Relaxed structures: Ba4RhO6

In Ba4RhO6, one Ba atom in 12 (6-fold site) was replaced by Sr or La. All runs used one cell of 33 atoms, in which the atoms and the lattice relaxed.

Ba4RhO6 (I4/mmm), relaxed in HSE06:
{"group": "I4/mmm", "cell": {"a": 3.963, "c": 24.198}, "sites": [["Ba", "4e", 0, 0, 0.194], ["Ba", "4e", 0, 0, 0.4212], ["O", "4c", 0, 0.5, 0], ["O", "4e", 0, 0, 0.0838], ["O", "4e", 0, 0, 0.3052], ["Rh", "2a", 0, 0, 0]]}

Sr substituting for Ba (6-fold site) in Ba4RhO6 (I4/mmm), 1 in 12, relaxed in r2SCAN (doubtful: the cell, or its vacuum, may be too small for this result):
33
Lattice="-3.9738 -3.9738 0 7.9506 -3.9768 0 1.9869 1.9869 12.0439" pbc="T T T"
O 3.972 -5.964 0.011
Rh -0.001 -3.973 0.009
O 1.987 -3.98 0.011
Rh 3.976 -3.976 0.024
O 5.964 -3.972 0.011
O 3.98 -1.987 0.011
Rh 0.002 -0.002 0.009
Ba 1.989 -5.963 1.933
Ba 5.951 -5.951 1.933
Ba 2.001 -2.001 1.933
O -0.006 -3.968 2.051
O 3.976 -3.976 2.1
O 0.007 -0.007 2.051
O 5.844 -5.844 4.681
Ba 0.045 -4.019 4.673
Sr 3.976 -3.976 4.678
Ba 7.906 -3.932 4.673
O 2.107 -2.107 4.681
O 5.963 -1.989 4.686
O 3.976 -3.976 7.242
Ba 5.946 -5.946 7.344
O 0.003 -3.976 7.334
O 7.949 -3.975 7.334
Ba 2.006 -2.006 7.344
Ba 5.963 -1.989 7.352
O 5.956 -5.956 10.004
O 1.996 -1.996 10.004
O 5.963 -1.989 10.022
Ba 3.976 -3.976 10.141
Ba 0.002 -0.002 10.13
Ba 3.973 0.001 10.13
O 0.001 -1.987 12.036
O 1.987 -0.001 12.036

Sr substituting for Ba (6-fold site) in Ba4RhO6 (I4/mmm), 1 in 12, relaxed in PBEsol (doubtful: the cell, or its vacuum, may be too small for this result):
33
Lattice="-3.9433 -3.9433 0 7.8912 -3.9479 0 1.9717 1.9717 11.8989" pbc="T T T"
O 3.941 -5.92 0.015
O 1.973 -3.952 0.015
Rh -0.001 -3.942 0.01
Rh 3.946 -3.946 0.025
O 5.92 -3.941 0.015
O 3.952 -1.973 0.015
Rh 0.003 -0.003 0.01
Ba 1.975 -5.918 1.911
Ba 5.906 -5.906 1.911
Ba 1.987 -1.987 1.911
O -0.008 -3.935 2.04
O 0.01 -0.01 2.04
O 3.946 -3.946 2.086
O 5.798 -5.798 4.623
Ba 0.048 -3.991 4.617
Sr 3.946 -3.946 4.622
Ba 7.845 -3.902 4.617
O 2.094 -2.094 4.623
O 5.918 -1.975 4.63
O 0.005 -3.948 7.246
O 3.946 -3.946 7.163
O 7.888 -3.945 7.246
Ba 5.901 -5.901 7.257
Ba 1.992 -1.992 7.257
Ba 5.918 -1.975 7.268
O 5.91 -5.91 9.869
O 1.983 -1.983 9.869
O 5.918 -1.975 9.891
Ba 3.946 -3.946 10.019
Ba 0.001 -0.001 10.006
Ba 3.943 0 10.006
O 0.001 -1.972 11.878
O 1.972 -0.001 11.878

Sr substituting for Ba (6-fold site) in Ba4RhO6 (I4/mmm), 1 in 12, relaxed in HSE06 (doubtful: the cell, or its vacuum, may be too small for this result):
33
Lattice="-3.9522 -3.9522 0 7.9075 -3.9553 0 1.9761 1.9761 12.0297" pbc="T T T"
O 3.952 -5.932 0.01
Rh -0.001 -3.951 0.01
O 1.976 -3.957 0.01
Rh 3.954 -3.954 0.024
O 5.932 -3.952 0.01
O 3.957 -1.976 0.01
Rh 0.002 -0.002 0.01
Ba 1.978 -5.93 1.922
Ba 5.918 -5.918 1.924
Ba 1.991 -1.991 1.924
O -0.005 -3.947 2.034
O 0.006 -0.006 2.034
O 3.954 -3.954 2.078
O 5.816 -5.816 4.677
Ba 0.049 -4.001 4.666
Sr 3.954 -3.954 4.675
Ba 7.86 -3.908 4.666
O 2.093 -2.093 4.677
O 5.93 -1.978 4.68
O 3.954 -3.954 7.233
Ba 5.914 -5.914 7.333
O 0.004 -3.956 7.322
O 7.905 -3.952 7.322
Ba 1.995 -1.995 7.333
Ba 5.93 -1.978 7.344
O 5.925 -5.925 10.009
O 1.984 -1.984 10.009
O 5.93 -1.978 10.024
Ba 3.954 -3.954 10.14
Ba 0.002 -0.002 10.127
Ba 3.951 0.001 10.127
O 0.001 -1.977 12.027
O 1.977 -0.001 12.027

La substituting for Ba (6-fold site) in Ba4RhO6 (I4/mmm), 1 in 12, relaxed in r2SCAN (doubtful: the cell, or its vacuum, may be too small for this result):
33
Lattice="-3.9822 -3.9822 0 7.9999 -4.0176 0 1.9911 1.9911 12.0135" pbc="T T T"
O 4.006 -6.005 0.039
Rh 0.007 -3.989 0.014
O 2.007 -4.006 0.039
Rh 4.006 -4.006 0.036
O 6.005 -4.006 0.039
O 4.006 -2.007 0.039
Rh 0.005 -0.005 0.014
Ba 2.015 -5.997 1.876
Ba 6.003 -6.003 1.874
Ba 2.009 -2.009 1.874
O -0.01 -3.973 2.08
O 0.021 -0.021 2.08
O 4.006 -4.006 2.197
Ba 0.089 -4.072 4.637
La 4.006 -4.006 4.646
Ba 7.922 -3.94 4.637
O 5.72 -5.72 4.677
O 2.291 -2.291 4.677
O 5.997 -2.015 4.699
O 4.006 -4.006 7.033
O 0.004 -3.987 7.264
O 0.007 -0.007 7.264
Ba -1.985 -1.997 7.374
Ba 1.997 -1.997 7.374
Ba 5.997 -2.015 7.405
O 5.984 -5.984 9.948
O 2.028 -2.028 9.948
O 5.997 -2.015 9.995
Ba 0.001 -0.001 10.146
Ba 3.993 -0.011 10.146
Ba 4.006 -4.006 10.193
O 0.006 -1.997 11.961
O 1.997 -0.006 11.961

La substituting for Ba (6-fold site) in Ba4RhO6 (I4/mmm), 1 in 12, relaxed in PBEsol (doubtful: the cell, or its vacuum, may be too small for this result):
33
Lattice="-3.9482 -3.9482 0 7.9416 -3.9934 0 1.9741 1.9741 11.8789" pbc="T T T"
Rh 0.007 -3.956 0.011
Rh 3.978 -3.978 0.03
Rh 0.008 -0.008 0.011
O 3.978 -5.963 0.083
O 1.994 -3.979 0.083
O 5.963 -3.978 0.083
O 3.979 -1.994 0.083
Ba 2.004 -5.952 1.87
Ba 5.964 -5.964 1.854
Ba 1.993 -1.993 1.854
O -0.023 -3.925 2.063
O 0.038 -0.038 2.063
O 3.978 -3.978 2.18
O 5.677 -5.677 4.62
Ba 0.095 -4.043 4.586
La 3.978 -3.978 4.59
Ba 7.862 -3.914 4.586
O 2.28 -2.28 4.62
O 5.952 -2.004 4.652
O 3.978 -3.978 6.961
O 0.008 -3.956 7.181
O 0.007 -0.007 7.181
Ba -1.971 -1.977 7.289
Ba 1.986 -1.986 7.289
Ba 5.952 -2.004 7.321
O 5.927 -5.927 9.823
O 2.03 -2.03 9.823
O 5.952 -2.004 9.876
Ba 7.935 -3.987 10.019
Ba 3.97 -0.021 10.019
Ba 3.978 -3.978 10.098
O 0.008 -1.982 11.75
O 1.982 -0.008 11.75

La substituting for Ba (6-fold site) in Ba4RhO6 (I4/mmm), 1 in 12, relaxed in HSE06 (doubtful: the cell, or its vacuum, may be too small for this result):
33
Lattice="-3.9635 -3.9635 0 7.9619 -3.9984 0 1.9817 1.9817 11.9918" pbc="T T T"
O 3.989 -5.977 0.028
Rh 0.008 -3.971 0.012
O 1.997 -3.984 0.028
Rh 3.987 -3.987 0.037
O 5.977 -3.989 0.028
O 3.984 -1.997 0.028
Rh 0.004 -0.004 0.012
Ba 2.005 -5.969 1.86
Ba 5.974 -5.974 1.867
Ba 1.999 -1.999 1.867
O -0.004 -3.959 2.067
O 0.016 -0.016 2.067
O 3.987 -3.987 2.179
Ba 0.095 -4.058 4.626
La 3.987 -3.987 4.636
Ba 7.879 -3.915 4.626
O 5.692 -5.692 4.67
O 2.282 -2.282 4.67
O 5.969 -2.005 4.686
O 3.987 -3.987 7.01
O 0.005 -3.968 7.247
O 0.007 -0.007 7.247
Ba -1.975 -1.989 7.361
Ba 1.986 -1.986 7.361
Ba 5.969 -2.005 7.394
O 5.961 -5.961 9.941
O 2.013 -2.013 9.941
O 5.969 -2.005 9.985
Ba 0.003 -0.003 10.14
Ba 3.972 -0.008 10.14
Ba 3.987 -3.987 10.182
O 0.006 -1.988 11.971
O 1.988 -0.006 11.971
